Relaxed structures from a DFT study of AlMe3 adsorbed on Si(100)-(2×1), with one F on each dimer atom

They can include metastable forms and reference structures, such as a clean host or a free molecule. Learned potentials proposed many of the starting structures, and made any amorphous part.

A slab (AlC3F8H25Si56), relaxed in r2SCAN+rVV10 with the first 32 atoms held:
93
Lattice="10.8715 0 0 0 10.8715 0 0 0 31" pbc="T T F"
H 0.805 0.805 5.004
H 6.24 0.804 5
H 1.912 1.912 5.004
H 7.35 1.914 5
H 3.523 3.523 5.004
H 8.957 3.522 5
H 4.63 4.63 5.004
H 10.068 4.632 5
H 0.804 6.24 5
H 6.241 6.241 5.004
H 7.348 7.348 5.004
H 1.914 7.35 5
H 3.522 8.957 5
H 8.959 8.959 5.004
H 4.632 10.068 5
H 10.066 10.066 5.004
Si 0 0 5.927
Si 5.436 0 5.927
Si 2.718 2.718 5.927
Si 8.154 2.718 5.927
Si 0 5.436 5.927
Si 5.436 5.436 5.927
Si 2.718 8.154 5.927
Si 8.154 8.154 5.927
Si 4.077 1.359 7.286
Si 9.513 1.359 7.286
Si 1.359 4.077 7.286
Si 6.795 4.077 7.286
Si 4.077 6.795 7.286
Si 9.513 6.795 7.286
Si 1.359 9.513 7.286
Si 6.795 9.513 7.286
Si 8.14 0.014 8.641
Si 5.451 2.703 8.642
Si 10.854 2.741 8.643
Si 8.174 5.419 8.642
Si 2.695 5.457 8.645
Si 0.023 8.13 8.645
Si 5.416 8.171 8.641
Si 2.735 10.852 8.642
Si 1.359 1.361 9.93
Si 4.069 4.08 9.935
Si 6.797 6.797 9.932
Si 9.517 9.505 9.933
Si 6.798 1.36 10.053
Si 9.529 4.096 10.067
Si 1.356 6.788 10.081
Si 4.063 9.499 10.063
Si 2.707 2.725 11.266
Si 5.429 5.444 11.258
Si 8.168 8.138 11.265
Si 0.011 10.863 11.255
Si 8.165 2.728 11.426
Si 5.43 10.863 11.424
Si 0.002 5.446 11.498
Si 2.707 8.146 11.478
Si 9.568 1.318 12.691
Si 4.027 1.395 12.694
Si 6.76 4.135 12.694
Si 6.836 9.458 12.688
Si 1.405 4.012 12.774
Si 4.134 6.745 12.755
Si 9.462 6.861 12.786
Si 1.299 9.563 12.752
Si 2.239 0.496 13.924
Si 0.505 2.165 13.932
Si 4.988 3.17 13.885
Si 3.29 4.868 13.89
Si 7.635 5.929 13.935
Si 5.961 7.661 13.924
Si 10.314 8.734 13.942
Si 8.606 10.42 13.884
H 0.325 5.966 14.681
H 2.6 8.127 15.222
F 2.642 0.195 15.442
F 5.358 2.801 15.398
F 5.667 8.066 15.443
F 8.206 10.819 15.382
F 0.114 2.404 15.467
F 3.067 5.133 15.509
F 7.884 5.519 15.462
F 10.588 8.538 15.507
C 0.205 5.67 15.735
H 0.003 4.599 15.77
H 10.182 6.176 16.104
C 2.574 7.956 16.31
H 3.595 8.086 16.673
H 1.986 8.779 16.723
Al 1.806 6.206 16.758
H 1.982 4.229 18.383
C 2.189 5.302 18.442
H 3.231 5.419 18.753
H 1.574 5.691 19.26

A slab (AlC3F8H25Si56), relaxed in r2SCAN+rVV10 with the first 32 atoms held:
93
Lattice="10.8715 0 0 0 10.8715 0 0 0 31" pbc="T T F"
H 0.805 0.805 5.004
H 6.24 0.804 5
H 1.912 1.912 5.004
H 7.35 1.914 5
H 3.523 3.523 5.004
H 8.957 3.522 5
H 4.63 4.63 5.004
H 10.068 4.632 5
H 0.804 6.24 5
H 6.241 6.241 5.004
H 7.348 7.348 5.004
H 1.914 7.35 5
H 3.522 8.957 5
H 8.959 8.959 5.004
H 4.632 10.068 5
H 10.066 10.066 5.004
Si 0 0 5.927
Si 5.436 0 5.927
Si 2.718 2.718 5.927
Si 8.154 2.718 5.927
Si 0 5.436 5.927
Si 5.436 5.436 5.927
Si 2.718 8.154 5.927
Si 8.154 8.154 5.927
Si 4.077 1.359 7.286
Si 9.513 1.359 7.286
Si 1.359 4.077 7.286
Si 6.795 4.077 7.286
Si 4.077 6.795 7.286
Si 9.513 6.795 7.286
Si 1.359 9.513 7.286
Si 6.795 9.513 7.286
Si 8.14 0.014 8.641
Si 5.45 2.704 8.643
Si 10.854 2.74 8.643
Si 8.174 5.42 8.642
Si 2.695 5.459 8.644
Si 0.024 8.129 8.645
Si 5.415 8.172 8.642
Si 2.735 10.852 8.642
Si 1.358 1.36 9.932
Si 4.069 4.084 9.935
Si 6.795 6.797 9.932
Si 9.52 9.505 9.932
Si 6.796 1.359 10.051
Si 9.528 4.095 10.066
Si 1.359 6.792 10.082
Si 4.06 9.498 10.065
Si 2.706 2.728 11.265
Si 5.427 5.447 11.262
Si 8.167 8.14 11.261
Si 0.013 10.859 11.259
Si 8.163 2.727 11.423
Si 5.428 10.863 11.423
Si 0.005 5.447 11.493
Si 2.707 8.148 11.487
Si 9.567 1.318 12.686
Si 4.025 1.397 12.691
Si 6.758 4.131 12.692
Si 6.835 9.459 12.686
Si 1.405 4.016 12.773
Si 4.136 6.748 12.766
Si 9.462 6.859 12.775
Si 1.297 9.563 12.767
Si 2.236 0.507 13.925
Si 0.499 2.171 13.927
Si 4.986 3.17 13.885
Si 3.288 4.868 13.895
Si 7.641 5.923 13.928
Si 5.974 7.657 13.925
Si 10.304 8.727 13.945
Si 8.605 10.421 13.881
H 0.188 5.823 14.782
H 2.477 8.08 14.957
F 2.643 0.243 15.448
F 5.358 2.798 15.397
F 8.204 10.822 15.379
F 0.103 2.403 15.462
F 3.053 5.121 15.515
F 7.893 5.514 15.453
F 5.724 8.055 15.455
F 10.541 8.511 15.513
C 0.18 5.634 15.868
H 0.01 4.567 16.017
C 2.553 7.994 16.053
H 10.174 6.151 16.263
H 3.6 8.153 16.317
H 1.995 8.841 16.459
Al 1.833 6.289 16.714
C 2.346 5.621 18.471
H 2.136 4.554 18.589
H 3.409 5.772 18.678
H 1.798 6.135 19.268

A slab (AlC3F8H25Si56), relaxed in r2SCAN+rVV10 with the first 32 atoms held:
93
Lattice="10.8715 0 0 0 10.8715 0 0 0 31" pbc="T T F"
H 0.805 0.805 5.004
H 6.24 0.804 5
H 1.912 1.912 5.004
H 7.35 1.914 5
H 3.523 3.523 5.004
H 8.957 3.522 5
H 4.63 4.63 5.004
H 10.068 4.632 5
H 0.804 6.24 5
H 6.241 6.241 5.004
H 7.348 7.348 5.004
H 1.914 7.35 5
H 3.522 8.957 5
H 8.959 8.959 5.004
H 4.632 10.068 5
H 10.066 10.066 5.004
Si 0 0 5.927
Si 5.436 0 5.927
Si 2.718 2.718 5.927
Si 8.154 2.718 5.927
Si 0 5.436 5.927
Si 5.436 5.436 5.927
Si 2.718 8.154 5.927
Si 8.154 8.154 5.927
Si 4.077 1.359 7.286
Si 9.513 1.359 7.286
Si 1.359 4.077 7.286
Si 6.795 4.077 7.286
Si 4.077 6.795 7.286
Si 9.513 6.795 7.286
Si 1.359 9.513 7.286
Si 6.795 9.513 7.286
Si 8.138 0.022 8.643
Si 5.455 2.704 8.643
Si 10.85 2.734 8.643
Si 8.167 5.417 8.642
Si 2.702 5.459 8.644
Si 0.028 8.135 8.642
Si 5.411 8.172 8.644
Si 2.737 10.845 8.642
Si 1.353 1.344 9.925
Si 4.084 4.088 9.936
Si 6.784 6.79 9.933
Si 9.527 9.519 9.924
Si 6.793 1.364 10.064
Si 9.506 4.077 10.062
Si 1.374 6.806 10.074
Si 4.067 9.502 10.075
Si 2.72 2.707 11.228
Si 8.161 8.155 11.224
Si 5.428 5.446 11.294
Si 0.012 10.859 11.28
Si -0.001 5.445 11.434
Si 5.43 10.87 11.441
Si 8.146 2.725 11.462
Si 2.722 8.153 11.506
Si 9.563 1.31 12.721
Si 4.01 1.407 12.704
Si 1.404 4.01 12.675
Si 9.456 6.856 12.692
Si 6.858 9.456 12.68
Si 6.74 4.135 12.754
Si 4.146 6.753 12.804
Si 1.305 9.565 12.789
Si 2.211 0.534 13.947
Si 0.494 2.232 13.915
Si 4.932 3.185 13.931
Si 3.206 4.884 13.888
Si 7.689 5.938 13.939
Si 10.327 8.654 13.932
Si 8.635 10.378 13.909
Si 6.002 7.676 13.952
H 2.969 8.057 15.1
F 0.117 2.656 15.412
F 5.289 2.724 15.42
F 2.629 5.167 15.412
F 8.183 5.552 15.41
F 5.763 8.216 15.436
F 8.226 10.76 15.409
F 2.61 0.273 15.473
F 10.585 8.231 15.455
H 5.475 5.545 15.802
C 2.875 8.059 16.198
H 1.853 8.366 16.427
H 3.539 8.853 16.549
C 5.149 5.628 16.851
Al 3.311 6.319 17.018
H 5.272 4.631 17.282
H 5.889 6.281 17.325
H 1.083 5.773 18.173
C 2.14 5.618 18.411
H 2.285 4.548 18.583
H 2.316 6.115 19.371

A slab (AlC3F8H25Si56), relaxed in r2SCAN+rVV10 with the first 32 atoms held:
93
Lattice="10.8715 0 0 0 10.8715 0 0 0 31" pbc="T T F"
H 0.805 0.805 5.004
H 6.24 0.804 5
H 1.912 1.912 5.004
H 7.35 1.914 5
H 3.523 3.523 5.004
H 8.957 3.522 5
H 4.63 4.63 5.004
H 10.068 4.632 5
H 0.804 6.24 5
H 6.241 6.241 5.004
H 7.348 7.348 5.004
H 1.914 7.35 5
H 3.522 8.957 5
H 8.959 8.959 5.004
H 4.632 10.068 5
H 10.066 10.066 5.004
Si 0 0 5.927
Si 5.436 0 5.927
Si 2.718 2.718 5.927
Si 8.154 2.718 5.927
Si 0 5.436 5.927
Si 5.436 5.436 5.927
Si 2.718 8.154 5.927
Si 8.154 8.154 5.927
Si 4.077 1.359 7.286
Si 9.513 1.359 7.286
Si 1.359 4.077 7.286
Si 6.795 4.077 7.286
Si 4.077 6.795 7.286
Si 9.513 6.795 7.286
Si 1.359 9.513 7.286
Si 6.795 9.513 7.286
Si 8.136 0.018 8.642
Si 5.451 2.703 8.642
Si 10.854 2.74 8.638
Si 8.179 5.417 8.644
Si 2.696 5.458 8.645
Si 0.021 8.133 8.647
Si 5.414 8.172 8.638
Si 2.737 10.847 8.644
Si 1.361 1.365 9.923
Si 4.074 4.081 9.934
Si 6.791 6.794 9.923
Si 9.514 9.513 9.936
Si 6.794 1.36 10.058
Si 9.537 4.093 10.07
Si 1.358 6.795 10.079
Si 4.061 9.488 10.069
Si 0.005 0.009 11.256
Si 2.704 2.726 11.257
Si 5.429 5.45 11.256
Si 8.146 8.149 11.257
Si 8.165 2.732 11.429
Si 5.422 10.86 11.427
Si 0.025 5.437 11.495
Si 2.717 8.127 11.494
Si 9.569 1.333 12.707
Si 4.019 1.399 12.687
Si 6.753 4.136 12.688
Si 9.45 6.847 12.739
Si 6.821 9.458 12.707
Si 1.307 9.575 12.736
Si 1.462 4.039 12.772
Si 4.114 6.69 12.771
Si 10.305 8.723 13.849
Si 2.215 0.523 13.919
Si 0.505 2.231 13.922
Si 4.962 3.19 13.865
Si 7.626 5.941 13.92
Si 5.92 7.652 13.92
Si 8.608 10.418 13.885
Si 3.269 4.883 14.044
F 1.319 6.866 14.595
F 2.609 0.176 15.436
F 0.127 2.592 15.443
F 5.397 2.754 15.354
F 7.969 5.549 15.438
F 5.553 8.035 15.439
F 8.251 10.774 15.408
F 10.538 8.499 15.51
C 3.098 5.047 15.916
H 2.082 4.806 16.234
H 3.362 6.054 16.245
Al 0.947 7.221 16.247
H 3.774 4.349 16.412
H 10.367 5.094 16.449
H 3.086 8.65 16.495
C 10.679 5.907 17.111
C 2.254 8.348 17.136
H 9.76 6.356 17.499
H 1.804 9.271 17.512
H 0.311 5.446 17.966
H 2.687 7.838 18.002

A slab (AlC3F8H25Si56), relaxed in r2SCAN+rVV10 with the first 32 atoms held:
93
Lattice="10.8715 0 0 0 10.8715 0 0 0 31" pbc="T T F"
H 0.805 0.805 5.004
H 6.24 0.804 5
H 1.912 1.912 5.004
H 7.35 1.914 5
H 3.523 3.523 5.004
H 8.957 3.522 5
H 4.63 4.63 5.004
H 10.068 4.632 5
H 0.804 6.24 5
H 6.241 6.241 5.004
H 7.348 7.348 5.004
H 1.914 7.35 5
H 3.522 8.957 5
H 8.959 8.959 5.004
H 4.632 10.068 5
H 10.066 10.066 5.004
Si 0 0 5.927
Si 5.436 0 5.927
Si 2.718 2.718 5.927
Si 8.154 2.718 5.927
Si 0 5.436 5.927
Si 5.436 5.436 5.927
Si 2.718 8.154 5.927
Si 8.154 8.154 5.927
Si 4.077 1.359 7.286
Si 9.513 1.359 7.286
Si 1.359 4.077 7.286
Si 6.795 4.077 7.286
Si 4.077 6.795 7.286
Si 9.513 6.795 7.286
Si 1.359 9.513 7.286
Si 6.795 9.513 7.286
Si 8.134 0.026 8.642
Si 5.462 2.699 8.642
Si 10.849 2.736 8.644
Si 8.176 5.412 8.644
Si 2.7 5.454 8.641
Si 0.018 8.137 8.643
Si 5.417 8.172 8.641
Si 2.734 10.852 8.643
Si 1.355 1.359 9.932
Si 4.083 4.077 9.926
Si 6.797 6.793 9.926
Si 9.515 9.528 9.93
Si 6.806 1.369 10.076
Si 9.508 4.068 10.077
Si 1.348 6.784 10.062
Si 4.079 9.515 10.065
Si 2.716 2.723 11.243
Si 8.154 8.164 11.242
Si 10.861 0.015 11.276
Si 5.44 5.437 11.258
Si 2.715 8.144 11.438
Si 5.439 0.013 11.452
Si 8.159 2.718 11.498
Si 0.001 5.416 11.462
Si 4.021 1.424 12.711
Si 1.429 4.011 12.723
Si 4.106 6.72 12.71
Si 9.452 6.845 12.699
Si 6.849 9.466 12.713
Si 1.309 9.555 12.707
Si 9.573 1.308 12.79
Si 6.717 4.125 12.758
Si 2.233 0.479 13.908
Si 0.552 2.206 13.943
Si 4.859 3.257 13.935
Si 7.61 5.99 13.862
Si 5.893 7.675 13.898
Si 10.38 8.631 13.903
Si 8.664 10.329 13.94
Si 3.167 4.973 13.981
F 9.961 4.541 14.482
H 7.815 2.393 15.346
F 2.635 0.079 15.411
F 5.519 8.03 15.421
F 10.782 8.219 15.407
F 0.32 2.5 15.524
F 5.167 2.862 15.463
F 7.945 5.683 15.483
F 8.278 10.599 15.473
C 2.71 5.434 15.742
H 1.913 6.181 15.743
Al 9.338 4.343 16.076
C 8.195 2.793 16.294
H 2.355 4.555 16.282
H 3.572 5.846 16.272
H 8.727 1.972 16.78
H 7.314 3.006 16.904
H 10.649 6.274 17.149
C 10.27 5.303 17.477
H 0.248 4.734 17.863
H 9.61 5.489 18.33

A slab (AlC3F8H25Si56), relaxed in r2SCAN+rVV10 with the first 32 atoms held:
93
Lattice="10.8715 0 0 0 10.8715 0 0 0 31" pbc="T T F"
H 0.805 0.805 5.004
H 6.24 0.804 5
H 1.912 1.912 5.004
H 7.35 1.914 5
H 3.523 3.523 5.004
H 8.957 3.522 5
H 4.63 4.63 5.004
H 10.068 4.632 5
H 0.804 6.24 5
H 6.241 6.241 5.004
H 7.348 7.348 5.004
H 1.914 7.35 5
H 3.522 8.957 5
H 8.959 8.959 5.004
H 4.632 10.068 5
H 10.066 10.066 5.004
Si 0 0 5.927
Si 5.436 0 5.927
Si 2.718 2.718 5.927
Si 8.154 2.718 5.927
Si 0 5.436 5.927
Si 5.436 5.436 5.927
Si 2.718 8.154 5.927
Si 8.154 8.154 5.927
Si 4.077 1.359 7.286
Si 9.513 1.359 7.286
Si 1.359 4.077 7.286
Si 6.795 4.077 7.286
Si 4.077 6.795 7.286
Si 9.513 6.795 7.286
Si 1.359 9.513 7.286
Si 6.795 9.513 7.286
Si 8.133 0.018 8.644
Si 5.449 2.699 8.644
Si 10.853 2.74 8.643
Si 8.181 5.416 8.641
Si 2.697 5.454 8.644
Si 0.021 8.127 8.641
Si 5.416 8.179 8.642
Si 2.738 10.856 8.643
Si 1.361 1.365 9.932
Si 4.065 4.071 9.938
Si 6.804 6.801 9.918
Si 9.512 9.502 9.924
Si 6.788 1.359 10.066
Si 9.522 4.083 10.073
Si 1.357 6.788 10.073
Si 4.076 9.519 10.07
Si 5.452 5.433 11.229
Si 0.007 10.858 11.236
Si 2.703 2.719 11.285
Si 8.158 8.148 11.265
Si 8.154 2.721 11.443
Si 5.421 0.014 11.471
Si 0.012 5.431 11.488
Si 2.713 8.156 11.453
Si 9.578 1.301 12.679
Si 6.731 4.127 12.705
Si 4.154 6.745 12.688
Si 6.846 9.464 12.721
Si 1.31 9.577 12.726
Si 4.019 1.438 12.756
Si 1.406 4.012 12.793
Si 9.463 6.851 12.751
Si 3.311 4.903 13.865
Si 7.641 5.926 13.918
Si 5.945 7.648 13.912
Si 10.368 8.68 13.929
Si 8.655 10.39 13.902
Si 2.216 0.503 13.957
Si 0.473 2.177 13.965
Si 5.001 3.189 13.999
F 2.615 0.05 15.442
F 10.705 2.426 15.415
F 2.998 5.477 15.427
F 7.957 5.523 15.442
F 5.536 8.012 15.422
F 10.758 8.338 15.448
F 8.253 10.81 15.401
H 10.841 5.232 15.465
H 6.364 2.012 15.683
C 5.551 2.74 15.735
F 2.385 3.039 15.781
H 4.721 2.309 16.294
H 5.923 3.622 16.26
C 0.259 5.174 16.522
Al 2.027 4.405 16.763
H 0.21 6.192 16.916
H 10.346 4.597 17.017
H 4.177 4.332 18.164
C 3.116 4.5 18.363
H 3.029 5.472 18.856
H 2.812 3.748 19.098
